Relaxed structures from a DFT study of Ru(cyclo[C(C(CH3)2)CHCHC(CH3)CHCH])(chd) adsorbed on Ru(0001)

They can include metastable forms and reference structures, such as a clean host or a free molecule. Learned potentials proposed many of the starting structures, and made any amorphous part.

A slab (C16H21Ru101), relaxed in rev-vdW-DF2 with the first 50 atoms held:
138
Lattice="13.5531 0 0 -6.7765 11.7373 0 0 0 25" pbc="T T F"
Ru 0 1.565 6
Ru 2.711 1.565 6
Ru 5.421 1.565 6
Ru 8.132 1.565 6
Ru 10.842 1.565 6
Ru -1.355 3.912 6
Ru 1.355 3.912 6
Ru 4.066 3.912 6
Ru 6.777 3.912 6
Ru 9.487 3.912 6
Ru -2.711 6.26 6
Ru 0 6.26 6
Ru 2.711 6.26 6
Ru 5.421 6.26 6
Ru 8.132 6.26 6
Ru -4.066 8.607 6
Ru -1.355 8.607 6
Ru 1.355 8.607 6
Ru 4.066 8.607 6
Ru 6.776 8.607 6
Ru -5.421 10.955 6
Ru -2.711 10.955 6
Ru 0 10.955 6
Ru 2.711 10.955 6
Ru 5.421 10.955 6
Ru 1.355 0.782 8.138
Ru 4.066 0.782 8.138
Ru 6.777 0.782 8.138
Ru 9.487 0.782 8.138
Ru 12.198 0.782 8.138
Ru 0 3.13 8.138
Ru 2.711 3.13 8.138
Ru 5.421 3.13 8.138
Ru 8.132 3.13 8.138
Ru 10.843 3.13 8.138
Ru -1.355 5.477 8.138
Ru 1.355 5.477 8.138
Ru 4.066 5.477 8.138
Ru 6.777 5.477 8.138
Ru 9.487 5.477 8.138
Ru -2.711 7.825 8.138
Ru 0 7.825 8.138
Ru 2.711 7.825 8.138
Ru 5.421 7.825 8.138
Ru 8.132 7.825 8.138
Ru -4.066 10.172 8.138
Ru -1.355 10.172 8.138
Ru 1.355 10.172 8.138
Ru 4.066 10.172 8.138
Ru 6.777 10.172 8.138
Ru 4.053 8.591 10.243
Ru 0.008 1.578 10.258
Ru 2.719 1.563 10.28
Ru 5.416 1.564 10.29
Ru 8.138 1.552 10.287
Ru 10.833 1.563 10.256
Ru -1.355 3.916 10.269
Ru 1.355 3.918 10.265
Ru 4.064 3.91 10.275
Ru 6.773 3.919 10.279
Ru 9.491 3.922 10.262
Ru 8.126 6.249 10.267
Ru -2.715 6.268 10.27
Ru 0.003 6.258 10.279
Ru 2.707 6.255 10.271
Ru 5.424 6.256 10.27
Ru -4.07 8.613 10.258
Ru -1.357 8.61 10.269
Ru 1.353 8.618 10.273
Ru 6.776 8.619 10.274
Ru -5.439 10.944 10.286
Ru 2.704 10.945 10.268
Ru -2.719 10.954 10.291
Ru 0.02 10.953 10.29
Ru 5.411 10.96 10.295
Ru 1.361 0.816 12.339
Ru 4.057 0.817 12.337
Ru 12.222 0.947 12.346
Ru 0.003 3.147 12.331
Ru 2.707 3.137 12.339
Ru 5.413 3.136 12.345
Ru 8.111 3.191 12.319
Ru 10.862 3.17 12.321
Ru -1.366 5.483 12.338
Ru 1.353 5.468 12.338
Ru 4.059 5.477 12.336
Ru 6.767 5.483 12.338
Ru 9.493 5.489 12.332
Ru -2.689 7.786 12.318
Ru -0.008 7.787 12.318
Ru 2.735 7.809 12.324
Ru 5.377 7.78 12.319
Ru 8.129 7.798 12.349
Ru 3.994 10.072 12.339
Ru -1.369 10.172 12.348
Ru 6.781 0.831 12.35
Ru 6.728 10.135 12.449
Ru -4.064 10.198 12.405
Ru 9.48 0.852 12.475
Ru 1.322 10.092 12.531
H 8.205 8.035 14.244
C 8.095 9.188 14.197
C 8.333 0.484 14.344
Ru 4.934 11.325 14.278
H 7.279 0.859 14.415
H -1.406 9.668 14.356
H 1.034 0.624 14.455
C -4.242 9.913 14.545
C 9.341 1.49 14.593
H 8.987 2.53 14.662
C 6.787 9.61 14.671
C 0.764 9.831 14.672
C 1.819 10.822 14.681
H -3.418 9.233 14.801
H 6.109 8.779 14.897
H -0.869 11.326 14.873
H 0.266 7.745 14.985
H 2.012 8.04 14.982
C -0.66 10.255 14.973
H 11.597 3.032 15.189
C 1.046 8.47 15.285
C 3.115 10.569 15.34
C 1.039 0.046 15.42
H 3.206 0.046 15.424
C 10.51 1.184 15.427
C 6.626 10.83 15.468
C -4.393 11.057 15.537
H 3.27 9.556 15.717
C 11.274 2.347 15.992
H -0.94 9.957 16.004
C 3.793 11.634 16.031
H 0.948 0.825 16.193
H 1.019 8.536 16.392
H 12.17 2.017 16.537
H 6.29 10.642 16.5
H -4.309 10.635 16.56
H 10.637 2.927 16.684
H 4.346 11.466 16.959

A slab (C16H21Ru101), relaxed in rev-vdW-DF2 with the first 50 atoms held:
138
Lattice="13.5531 0 0 -6.7765 11.7373 0 0 0 25" pbc="T T F"
Ru 0 1.565 6
Ru 2.711 1.565 6
Ru 5.421 1.565 6
Ru 8.132 1.565 6
Ru 10.842 1.565 6
Ru -1.355 3.912 6
Ru 1.355 3.912 6
Ru 4.066 3.912 6
Ru 6.777 3.912 6
Ru 9.487 3.912 6
Ru -2.711 6.26 6
Ru 0 6.26 6
Ru 2.711 6.26 6
Ru 5.421 6.26 6
Ru 8.132 6.26 6
Ru -4.066 8.607 6
Ru -1.355 8.607 6
Ru 1.355 8.607 6
Ru 4.066 8.607 6
Ru 6.776 8.607 6
Ru -5.421 10.955 6
Ru -2.711 10.955 6
Ru 0 10.955 6
Ru 2.711 10.955 6
Ru 5.421 10.955 6
Ru 1.355 0.782 8.138
Ru 4.066 0.782 8.138
Ru 6.777 0.782 8.138
Ru 9.487 0.782 8.138
Ru 12.198 0.782 8.138
Ru 0 3.13 8.138
Ru 2.711 3.13 8.138
Ru 5.421 3.13 8.138
Ru 8.132 3.13 8.138
Ru 10.843 3.13 8.138
Ru -1.355 5.477 8.138
Ru 1.355 5.477 8.138
Ru 4.066 5.477 8.138
Ru 6.777 5.477 8.138
Ru 9.487 5.477 8.138
Ru -2.711 7.825 8.138
Ru 0 7.825 8.138
Ru 2.711 7.825 8.138
Ru 5.421 7.825 8.138
Ru 8.132 7.825 8.138
Ru -4.066 10.172 8.138
Ru -1.355 10.172 8.138
Ru 1.355 10.172 8.138
Ru 4.066 10.172 8.138
Ru 6.777 10.172 8.138
Ru 0.004 1.571 10.278
Ru 2.707 1.569 10.265
Ru 5.412 1.575 10.278
Ru 8.136 1.567 10.271
Ru 10.831 1.564 10.276
Ru -1.359 3.912 10.278
Ru 1.355 3.913 10.282
Ru 4.065 3.914 10.274
Ru 6.778 3.917 10.287
Ru 9.489 3.907 10.267
Ru -2.712 6.26 10.261
Ru -0.002 6.265 10.28
Ru 2.712 6.268 10.273
Ru 5.424 6.26 10.264
Ru 8.132 6.252 10.261
Ru -4.059 8.613 10.253
Ru -1.352 8.604 10.266
Ru 1.355 8.594 10.263
Ru 4.073 8.606 10.259
Ru 6.78 8.608 10.289
Ru -5.423 10.959 10.268
Ru -2.72 10.96 10.281
Ru -0.006 10.962 10.266
Ru 2.703 10.956 10.276
Ru 5.421 10.956 10.284
Ru 1.357 0.783 12.338
Ru 4.059 0.792 12.338
Ru 6.72 0.812 12.321
Ru 12.23 0.798 12.331
Ru -0.002 3.14 12.338
Ru 2.707 3.132 12.341
Ru 5.413 3.144 12.34
Ru 8.132 3.149 12.332
Ru 10.848 3.154 12.336
Ru 1.354 5.449 12.332
Ru -1.355 5.478 12.337
Ru 4.077 5.458 12.333
Ru 9.5 5.467 12.334
Ru 8.274 7.738 12.349
Ru -2.707 7.826 12.331
Ru -4.064 10.182 12.338
Ru -1.417 10.195 12.315
Ru 9.49 0.813 12.421
Ru 6.777 5.479 12.355
Ru -0.046 7.819 12.35
Ru 2.718 7.798 12.437
Ru 5.39 7.755 12.393
Ru 1.267 10.19 12.386
Ru 4.065 10.168 12.364
Ru 6.793 10.278 12.39
Ru 6.833 8.431 14.216
C 1.03 9.04 14.396
C 3.681 10.112 14.507
C 1.223 10.465 14.515
C 2.557 11.043 14.508
C 9.543 0.743 14.649
C 2.141 8.1 14.563
C 3.438 8.684 14.569
H 11.76 0.74 14.683
H 0.028 8.667 14.667
H 7.424 1.343 14.883
H 4.262 8.062 14.93
H 0.385 11.066 14.869
H 1.008 6.292 14.986
H -4.305 10.486 15.01
H 4.611 10.457 14.96
H 10.995 2.274 15.14
H 8.607 2.628 15.149
H -3.417 8.348 15.119
C 10.887 1.18 15.21
C 8.425 1.55 15.294
H 2.758 6.154 15.288
H 8.572 6.443 15.387
C 1.897 6.834 15.353
C 8.248 7.461 15.617
H 6.874 10.995 15.688
C 7.301 9.992 15.773
C -4.211 8.473 15.877
C -4.74 9.923 15.859
C 6.979 7.629 16.244
H 10.98 0.898 16.28
C 6.503 8.97 16.346
H 8.39 1.361 16.387
H 1.724 7.081 16.418
H 6.336 6.786 16.508
H 5.479 9.162 16.675
H -4.42 10.463 16.771
H -3.751 8.24 16.856

A slab (C16H21Ru101), relaxed in rev-vdW-DF2 with the first 50 atoms held:
138
Lattice="13.5531 0 0 -6.7765 11.7373 0 0 0 25" pbc="T T F"
Ru 0 1.565 6
Ru 2.711 1.565 6
Ru 5.421 1.565 6
Ru 8.132 1.565 6
Ru 10.842 1.565 6
Ru -1.355 3.912 6
Ru 1.355 3.912 6
Ru 4.066 3.912 6
Ru 6.777 3.912 6
Ru 9.487 3.912 6
Ru -2.711 6.26 6
Ru 0 6.26 6
Ru 2.711 6.26 6
Ru 5.421 6.26 6
Ru 8.132 6.26 6
Ru -4.066 8.607 6
Ru -1.355 8.607 6
Ru 1.355 8.607 6
Ru 4.066 8.607 6
Ru 6.776 8.607 6
Ru -5.421 10.955 6
Ru -2.711 10.955 6
Ru 0 10.955 6
Ru 2.711 10.955 6
Ru 5.421 10.955 6
Ru 1.355 0.782 8.138
Ru 4.066 0.782 8.138
Ru 6.777 0.782 8.138
Ru 9.487 0.782 8.138
Ru 12.198 0.782 8.138
Ru 0 3.13 8.138
Ru 2.711 3.13 8.138
Ru 5.421 3.13 8.138
Ru 8.132 3.13 8.138
Ru 10.843 3.13 8.138
Ru -1.355 5.477 8.138
Ru 1.355 5.477 8.138
Ru 4.066 5.477 8.138
Ru 6.777 5.477 8.138
Ru 9.487 5.477 8.138
Ru -2.711 7.825 8.138
Ru 0 7.825 8.138
Ru 2.711 7.825 8.138
Ru 5.421 7.825 8.138
Ru 8.132 7.825 8.138
Ru -4.066 10.172 8.138
Ru -1.355 10.172 8.138
Ru 1.355 10.172 8.138
Ru 4.066 10.172 8.138
Ru 6.777 10.172 8.138
Ru -5.419 10.949 10.249
Ru -0.008 1.577 10.259
Ru 2.712 1.562 10.272
Ru 5.409 1.573 10.289
Ru 8.129 1.57 10.275
Ru 10.839 1.565 10.272
Ru -1.352 3.916 10.275
Ru 1.354 3.913 10.281
Ru 4.067 3.889 10.263
Ru 6.771 3.899 10.27
Ru 9.489 3.912 10.271
Ru -2.709 6.259 10.278
Ru -0.005 6.272 10.269
Ru 2.697 6.268 10.261
Ru 5.433 6.274 10.252
Ru 8.15 6.273 10.275
Ru -4.064 8.605 10.278
Ru -1.358 8.619 10.283
Ru 1.357 8.613 10.273
Ru 4.06 8.607 10.272
Ru 6.78 8.612 10.276
Ru -2.706 10.964 10.283
Ru 0 10.959 10.281
Ru 2.708 10.955 10.275
Ru 5.418 10.958 10.27
Ru 1.303 0.748 12.328
Ru 6.776 0.778 12.345
Ru 9.488 0.784 12.347
Ru 12.18 0.783 12.327
Ru 8.162 3.101 12.327
Ru 10.844 3.132 12.341
Ru -1.383 5.463 12.332
Ru 4.104 5.518 12.306
Ru 6.83 5.49 12.323
Ru 9.526 5.484 12.33
Ru -2.705 7.822 12.336
Ru 8.141 7.838 12.331
Ru -0.038 7.857 12.338
Ru 5.461 7.853 12.32
Ru -4.055 10.166 12.338
Ru -1.351 10.197 12.341
Ru 1.356 10.202 12.342
Ru 4.065 10.185 12.335
Ru 6.774 10.179 12.331
Ru 4.08 0.784 12.393
Ru -0.021 3.103 12.355
Ru 5.474 3.192 12.441
Ru 1.313 5.5 12.411
Ru 2.727 7.822 12.397
Ru 2.698 3.153 12.473
H 6.854 5.783 14.264
C 4.141 4.774 14.43
C 4.112 6.214 14.432
Ru 2.243 1.576 14.451
C 2.842 4.05 14.461
C 5.424 4.005 14.529
C 2.887 7.024 14.477
H -4.17 9.896 14.538
C 1.621 4.883 14.556
C 1.624 6.302 14.591
H 7.092 10.246 14.57
H 5.027 6.751 14.707
H 0.24 7.998 14.683
H 0.73 4.374 14.936
C 6.62 4.868 14.903
H 7.538 4.272 14.976
H 2.959 7.959 15.048
H -0.455 0.798 15.14
H 4.677 2.048 15.187
H -0.466 6.424 15.176
C 0.45 7.03 15.194
H 2.853 3.266 15.289
C 0.558 0.487 15.415
H 6.408 2.301 15.43
C 5.427 2.799 15.464
C -4.48 10.419 15.481
C -5.976 10.735 15.453
H -2.57 11.533 15.59
C -3.654 11.67 15.657
H 6.457 5.366 15.884
H 0.68 7.296 16.243
C 1.263 1.31 16.348
H -4.232 9.69 16.277
H 7.054 10.303 16.327
C 2.644 0.976 16.505
H 5.243 3.124 16.51
H 0.823 2.181 16.84
H 3.31 1.6 17.105

A slab (C16H21Ru101), relaxed in rev-vdW-DF2 with the first 50 atoms held:
138
Lattice="13.5531 0 0 -6.7765 11.7373 0 0 0 25" pbc="T T F"
Ru 0 1.565 6
Ru 2.711 1.565 6
Ru 5.421 1.565 6
Ru 8.132 1.565 6
Ru 10.842 1.565 6
Ru -1.355 3.912 6
Ru 1.355 3.912 6
Ru 4.066 3.912 6
Ru 6.777 3.912 6
Ru 9.487 3.912 6
Ru -2.711 6.26 6
Ru 0 6.26 6
Ru 2.711 6.26 6
Ru 5.421 6.26 6
Ru 8.132 6.26 6
Ru -4.066 8.607 6
Ru -1.355 8.607 6
Ru 1.355 8.607 6
Ru 4.066 8.607 6
Ru 6.776 8.607 6
Ru -5.421 10.955 6
Ru -2.711 10.955 6
Ru 0 10.955 6
Ru 2.711 10.955 6
Ru 5.421 10.955 6
Ru 1.355 0.782 8.138
Ru 4.066 0.782 8.138
Ru 6.777 0.782 8.138
Ru 9.487 0.782 8.138
Ru 12.198 0.782 8.138
Ru 0 3.13 8.138
Ru 2.711 3.13 8.138
Ru 5.421 3.13 8.138
Ru 8.132 3.13 8.138
Ru 10.843 3.13 8.138
Ru -1.355 5.477 8.138
Ru 1.355 5.477 8.138
Ru 4.066 5.477 8.138
Ru 6.777 5.477 8.138
Ru 9.487 5.477 8.138
Ru -2.711 7.825 8.138
Ru 0 7.825 8.138
Ru 2.711 7.825 8.138
Ru 5.421 7.825 8.138
Ru 8.132 7.825 8.138
Ru -4.066 10.172 8.138
Ru -1.355 10.172 8.138
Ru 1.355 10.172 8.138
Ru 4.066 10.172 8.138
Ru 6.777 10.172 8.138
Ru 8.127 1.569 10.239
Ru -0.015 1.568 10.254
Ru 2.722 1.57 10.268
Ru 5.413 1.566 10.275
Ru 10.843 1.556 10.281
Ru -1.356 3.917 10.275
Ru 1.351 3.902 10.281
Ru 4.065 3.913 10.275
Ru 6.778 3.918 10.266
Ru 9.486 3.917 10.274
Ru -2.711 6.263 10.27
Ru -0.001 6.268 10.28
Ru 2.709 6.268 10.264
Ru 5.423 6.261 10.265
Ru 8.135 6.261 10.277
Ru -4.069 8.608 10.276
Ru -1.356 8.608 10.277
Ru 1.371 8.616 10.275
Ru 4.053 8.586 10.255
Ru 6.782 8.603 10.283
Ru 0.029 10.948 10.292
Ru -5.421 10.961 10.28
Ru -2.716 10.954 10.274
Ru 2.712 10.956 10.264
Ru 5.415 10.963 10.282
Ru 1.37 0.815 12.346
Ru 4.067 0.79 12.334
Ru 6.769 0.821 12.321
Ru 9.466 0.901 12.346
Ru 2.753 3.125 12.325
Ru 5.428 3.127 12.335
Ru 8.131 3.128 12.33
Ru -0.025 3.151 12.328
Ru 10.828 3.156 12.342
Ru 1.355 5.434 12.338
Ru -1.375 5.496 12.329
Ru 4.099 5.452 12.318
Ru 6.787 5.469 12.336
Ru 9.496 5.482 12.34
Ru -2.726 7.825 12.339
Ru 5.433 7.822 12.322
Ru 8.137 7.814 12.345
Ru 4.111 10.098 12.324
Ru 6.782 10.122 12.348
Ru -4.057 10.157 12.336
Ru -1.403 10.221 12.328
Ru -0.042 7.829 12.352
Ru 12.182 0.698 12.549
Ru 2.765 7.747 12.528
Ru 1.322 10.209 12.509
H 1.134 0.969 14.22
C -0.025 1.103 14.217
H 1.678 5.024 14.321
H 0.062 8.158 14.312
C 0.93 8.894 14.259
Ru 3.339 11.365 14.421
C 0.534 10.257 14.548
H 6.755 10.661 14.459
C 6.12 11.576 14.541
H 11.093 2.716 14.568
H -0.121 3.261 14.629
C 2.616 7.016 14.631
H -0.556 10.448 14.595
C 2.258 8.419 14.656
H 0.512 6.329 14.835
C 1.547 5.98 14.924
H 4.194 5.567 14.956
H 4.78 7.239 14.986
C -0.4 2.287 15.102
H 6.974 1.181 15.235
C 3.932 6.597 15.264
C 11.658 2.314 15.447
C 3.072 9.386 15.404
C 1.34 11.099 15.445
C 5.107 11.509 15.58
H 3.991 8.988 15.834
C 11.139 0.956 15.877
C 7.444 0.574 16.027
H 0.2 2.229 16.032
H 1.676 5.59 15.954
C 2.442 10.471 16.102
H 11.481 3.05 16.25
H 5.174 10.683 16.296
H 3.842 6.587 16.37
H 8.155 1.219 16.562
H 6.648 0.269 16.731
H 10.585 0.962 16.82
H 2.812 10.83 17.067

A slab (C16H21Ru101), relaxed in rev-vdW-DF2 with the first 50 atoms held:
138
Lattice="13.5531 0 0 -6.7765 11.7373 0 0 0 25" pbc="T T F"
Ru 0 1.565 6
Ru 2.711 1.565 6
Ru 5.421 1.565 6
Ru 8.132 1.565 6
Ru 10.842 1.565 6
Ru -1.355 3.912 6
Ru 1.355 3.912 6
Ru 4.066 3.912 6
Ru 6.777 3.912 6
Ru 9.487 3.912 6
Ru -2.711 6.26 6
Ru 0 6.26 6
Ru 2.711 6.26 6
Ru 5.421 6.26 6
Ru 8.132 6.26 6
Ru -4.066 8.607 6
Ru -1.355 8.607 6
Ru 1.355 8.607 6
Ru 4.066 8.607 6
Ru 6.776 8.607 6
Ru -5.421 10.955 6
Ru -2.711 10.955 6
Ru 0 10.955 6
Ru 2.711 10.955 6
Ru 5.421 10.955 6
Ru 1.355 0.782 8.138
Ru 4.066 0.782 8.138
Ru 6.777 0.782 8.138
Ru 9.487 0.782 8.138
Ru 12.198 0.782 8.138
Ru 0 3.13 8.138
Ru 2.711 3.13 8.138
Ru 5.421 3.13 8.138
Ru 8.132 3.13 8.138
Ru 10.843 3.13 8.138
Ru -1.355 5.477 8.138
Ru 1.355 5.477 8.138
Ru 4.066 5.477 8.138
Ru 6.777 5.477 8.138
Ru 9.487 5.477 8.138
Ru -2.711 7.825 8.138
Ru 0 7.825 8.138
Ru 2.711 7.825 8.138
Ru 5.421 7.825 8.138
Ru 8.132 7.825 8.138
Ru -4.066 10.172 8.138
Ru -1.355 10.172 8.138
Ru 1.355 10.172 8.138
Ru 4.066 10.172 8.138
Ru 6.777 10.172 8.138
Ru 0.008 1.57 10.28
Ru 2.712 1.565 10.271
Ru 5.417 1.571 10.286
Ru 8.138 1.572 10.275
Ru 10.835 1.568 10.268
Ru -1.359 3.912 10.278
Ru 1.352 3.912 10.273
Ru 4.07 3.909 10.284
Ru 6.777 3.917 10.282
Ru 9.488 3.913 10.277
Ru -2.714 6.261 10.268
Ru -0.003 6.258 10.271
Ru 2.714 6.252 10.262
Ru 5.423 6.268 10.284
Ru 8.128 6.255 10.268
Ru -4.059 8.61 10.255
Ru -1.358 8.605 10.274
Ru 1.342 8.601 10.252
Ru 4.062 8.598 10.26
Ru 6.777 8.602 10.274
Ru -5.417 10.955 10.282
Ru -2.705 10.962 10.283
Ru -0.004 10.961 10.266
Ru 2.704 10.968 10.256
Ru 5.441 10.955 10.271
Ru 1.357 0.789 12.339
Ru 4.07 0.792 12.345
Ru 6.751 0.799 12.33
Ru 12.243 0.805 12.323
Ru 0.006 3.137 12.339
Ru 2.71 3.123 12.338
Ru 5.431 3.133 12.345
Ru 10.842 3.149 12.336
Ru 8.131 3.157 12.339
Ru 1.335 5.445 12.324
Ru 4.063 5.443 12.335
Ru -1.355 5.471 12.342
Ru 9.491 5.471 12.335
Ru -2.706 7.819 12.336
Ru -0.04 7.806 12.333
Ru 8.156 7.804 12.344
Ru -4.042 10.183 12.343
Ru -1.364 10.174 12.327
Ru 1.342 10.151 12.343
Ru 4.101 10.199 12.316
Ru 9.494 0.791 12.414
Ru 6.769 5.491 12.374
Ru 2.684 7.764 12.389
Ru 6.814 10.188 12.374
Ru 5.418 7.851 12.459
C 4.398 8.641 14.397
C 4.216 10.109 14.448
C 3.179 7.807 14.519
Ru 6.903 8.148 14.503
C 1.909 8.469 14.487
C 1.732 9.914 14.464
H -3.967 10.241 14.534
C 2.92 10.76 14.466
C 9.581 0.489 14.61
H -3.026 8.125 14.644
H 11.747 0.97 14.714
H 7.379 0.622 14.787
H 4.134 5.876 14.845
H 1.042 7.883 14.818
H 5.064 10.671 14.841
H 0.837 10.29 14.965
C 10.787 1.184 15.227
H 8.262 2.089 15.233
H 10.658 2.277 15.193
H 2.374 5.897 15.162
H 8.958 6.284 15.18
C 3.299 6.487 15.241
H 5.155 8.27 15.191
C 8.303 0.99 15.271
C 8.692 7.311 15.449
C -3.713 8.293 15.508
C -4.233 9.73 15.499
H -6.182 10.774 15.621
C 7.821 9.778 15.685
H 8.262 0.683 16.337
H 10.915 0.888 16.29
H 3.51 6.661 16.315
H -3.736 10.355 16.265
C 7.626 7.476 16.401
H -3.1 8.09 16.406
C 7.19 8.828 16.545
H 7.124 6.649 16.907
H 6.307 9.074 17.142
